Relaxed surfaces of MgTiO3 (R-3)

Miller indices refer to the conventional cell with roughly a = 5.1 Å, c = 13.9 Å. A slab's termination, or an adsorbate's site, needn't be the most stable one. Unless it was free, the lattice is the bulk crystal's, which may come from another functional.

A (0001) slab with H added as an adsorbate (1 H, 4 Mg, 12 O and 4 Ti atoms, net moment 1 μB), relaxed in r2SCAN+U with the first 6 atoms held:
21
Lattice="5.0608 0 0 -2.5304 4.3828 0 0 0 23.3528" pbc="T T F"
Mg 0.002 0.001 6.718
O 3.198 0.048 7.002
O 0.976 1.595 6.996
O 3.423 2.743 6.997
Ti 0 2.922 7.828
Ti 2.531 1.461 8.311
O -0.843 1.581 9.199
O 1.583 2.861 9.19
O -0.743 4.326 9.19
Mg 2.534 4.371 10.271
Mg -0.013 2.928 10.581
O 0.823 1.495 11.731
O 0.91 4.332 11.736
O -1.68 3.044 11.752
Ti 2.571 1.391 12.639
Ti 0.073 0.098 13.078
Mg 0.023 2.952 13.261
O 4.084 1.433 13.84
O 1.789 0.194 13.902
O 1.817 2.853 14.028
H 2.07 2.519 14.893

A (0001) slab with H added as an adsorbate (1 H, 4 Mg, 12 O and 4 Ti atoms, net moment 1 μB), relaxed in r2SCAN+U with the first 6 atoms held:
21
Lattice="5.0608 0 0 -2.5304 4.3828 0 0 0 23.3528" pbc="T T F"
Mg 0.002 0.001 6.718
O 3.198 0.048 7.002
O 0.976 1.595 6.996
O 3.423 2.743 6.997
Ti 0 2.922 7.828
Ti 2.531 1.461 8.311
O -0.849 1.581 9.2
O 1.581 2.857 9.196
O -0.737 4.328 9.191
Mg 2.536 4.368 10.273
Mg -0.009 2.929 10.577
O 0.723 1.46 11.739
O -1.648 3.109 11.754
O 0.949 4.288 11.771
Ti 2.595 1.403 12.59
Ti 0.136 0.135 13.094
Mg 0.003 2.969 13.242
O 4.163 1.393 13.884
O 1.692 0.162 13.978
O 1.834 2.877 13.956
H 2.125 2.572 14.82

A (0001) slab with H added as an adsorbate (1 H, 4 Mg, 12 O and 4 Ti atoms, net moment 1 μB), relaxed in r2SCAN+U with the first 6 atoms held:
21
Lattice="5.0608 0 0 -2.5304 4.3828 0 0 0 23.3528" pbc="T T F"
Mg 0.002 0.001 6.718
O 3.198 0.048 7.002
O 0.976 1.595 6.996
O 3.423 2.743 6.997
Ti 0 2.922 7.828
Ti 2.531 1.461 8.311
O -0.847 1.584 9.196
O 1.584 2.859 9.194
O -0.737 4.328 9.195
Mg 2.532 4.375 10.273
Mg 0.002 2.939 10.579
O 0.697 1.443 11.73
O -1.652 3.068 11.752
O 0.972 4.264 11.782
Ti 2.599 1.524 12.609
Ti 0.021 0.224 13.089
Mg -0.012 3.048 13.241
O 1.661 0.266 13.874
O 4.152 1.49 13.957
O 1.793 2.975 13.999
H 2.106 2.683 14.859

A (0001) slab (4 Mg, 12 O and 4 Ti atoms), relaxed in r2SCAN+U with the first 6 atoms held:
20
Lattice="5.0608 0 0 -2.5304 4.3828 0 0 0 23.3528" pbc="T T F"
Mg 0.002 0.001 6.718
O 3.198 0.048 7.002
O 0.976 1.595 6.996
O 3.423 2.743 6.997
Ti 0 2.922 7.828
Ti 2.531 1.461 8.311
O -0.844 1.596 9.191
O 1.573 2.851 9.194
O -0.728 4.32 9.189
Mg 0.001 0.001 10.165
Mg 0 2.922 10.676
O 3.488 0.072 11.647
O 0.845 1.326 11.65
O 3.258 2.985 11.652
Ti 2.53 1.461 12.53
Ti 0 0.001 13.013
O 1.638 0.179 13.844
O 4.086 1.328 13.846
O 1.865 2.875 13.84
Mg -0.001 2.921 14.123
